Relaxed surfaces of TiFeSb (F-43m)

Miller indices refer to the conventional cell with roughly a = 6.0 Å. A slab's termination, or an adsorbate's site, needn't be the most stable one. Unless it was free, the lattice is the bulk crystal's, which may come from another functional.

A (110) slab (4 Fe, 4 Sb and 4 Ti atoms, net moment 4 μB), relaxed in r2SCAN:
12
Lattice="4.2408 0 0 0 5.9974 0 0 0 21.0612" pbc="T T F"
Fe 2.12 1.526 7.342
Sb 0 3.03 7.265
Ti 0 5.913 7.507
Ti 2.12 2.993 9.463
Fe 0 4.533 9.458
Sb 2.12 5.996 9.51
Fe 2.12 1.534 11.603
Sb 0 2.997 11.551
Ti 0 5.991 11.598
Ti 2.12 2.914 13.554
Fe 0 4.525 13.719
Sb 2.12 0.031 13.796

A (110) slab with F added as an adsorbate (1 F, 8 Fe, 8 Sb and 8 Ti atoms, net moment 8.9 μB), relaxed in r2SCAN with the first 12 atoms held:
25
Lattice="4.2408 5.9974 0 -4.2408 5.9974 0 0 0 21.0612" pbc="T T F"
Sb 0 3.03 6.015
Sb 0 9.027 6.015
Fe -2.12 7.524 6.092
Fe 2.12 7.524 6.092
Ti 0 5.913 6.257
Ti 0 11.91 6.257
Fe 0 4.533 8.208
Ti -2.12 8.99 8.213
Ti 2.12 8.99 8.213
Fe 0 10.53 8.208
Sb -2.12 5.996 8.26
Sb 2.12 5.996 8.26
Sb -0.026 2.976 10.285
Ti 0.003 5.98 10.342
Fe -2.122 7.548 10.341
Sb 0.02 8.998 10.294
Fe 2.116 7.499 10.385
Ti 0.004 11.981 10.373
Ti 2.043 2.903 12.252
Ti 2.178 8.89 12.396
Fe -0.011 4.495 12.452
Sb 2.149 5.962 12.531
Sb -2.108 6.051 12.482
Fe 0.032 10.47 12.573
F 0.73 9.007 13.725

A (110) slab with F added as an adsorbate (1 F, 8 Fe, 8 Sb and 8 Ti atoms, net moment 8.9 μB), relaxed in r2SCAN with the first 12 atoms held:
25
Lattice="4.2408 5.9974 0 -4.2408 5.9974 0 0 0 21.0612" pbc="T T F"
Sb 0 3.03 6.015
Sb 0 9.027 6.015
Fe -2.12 7.524 6.092
Fe 2.12 7.524 6.092
Ti 0 5.913 6.257
Ti 0 11.91 6.257
Fe 0 4.533 8.208
Ti -2.12 8.99 8.213
Ti 2.12 8.99 8.213
Fe 0 10.53 8.208
Sb -2.12 5.996 8.26
Sb 2.12 5.996 8.26
Sb 0 2.998 10.227
Sb 0 8.967 10.345
Ti 0 5.998 10.352
Fe -2.139 7.519 10.383
Fe 2.139 7.519 10.383
Ti 0 11.971 10.363
Ti -1.969 2.827 12.362
Ti 1.969 2.827 12.362
Fe 0 4.555 12.489
Sb -2.144 5.966 12.518
Sb 2.144 5.966 12.518
Fe 0 10.412 12.505
F 0 2.771 13.411

A (110) slab with F added as an adsorbate (1 F, 8 Fe, 8 Sb and 8 Ti atoms, net moment 8.9 μB), relaxed in r2SCAN with the first 12 atoms held:
25
Lattice="4.2408 5.9974 0 -4.2408 5.9974 0 0 0 21.0612" pbc="T T F"
Sb 0 3.03 6.015
Sb 0 9.027 6.015
Fe -2.12 7.524 6.092
Fe 2.12 7.524 6.092
Ti 0 5.913 6.257
Ti 0 11.91 6.257
Fe 0 4.533 8.208
Ti -2.12 8.99 8.213
Ti 2.12 8.99 8.213
Fe 0 10.53 8.208
Sb -2.12 5.996 8.26
Sb 2.12 5.996 8.26
Sb 0.031 3 10.324
Ti 0.026 5.992 10.334
Ti 4.215 5.993 10.334
Fe 2.121 7.555 10.342
Sb -0.031 8.997 10.324
Fe -2.121 7.489 10.375
Ti 2.121 8.961 12.282
Fe 0.01 4.559 12.418
Fe -0.01 10.559 12.418
Ti 2.121 3.104 12.527
Sb -2.12 5.977 12.48
Sb 2.12 6.098 12.552
F -2.147 8.835 14.296
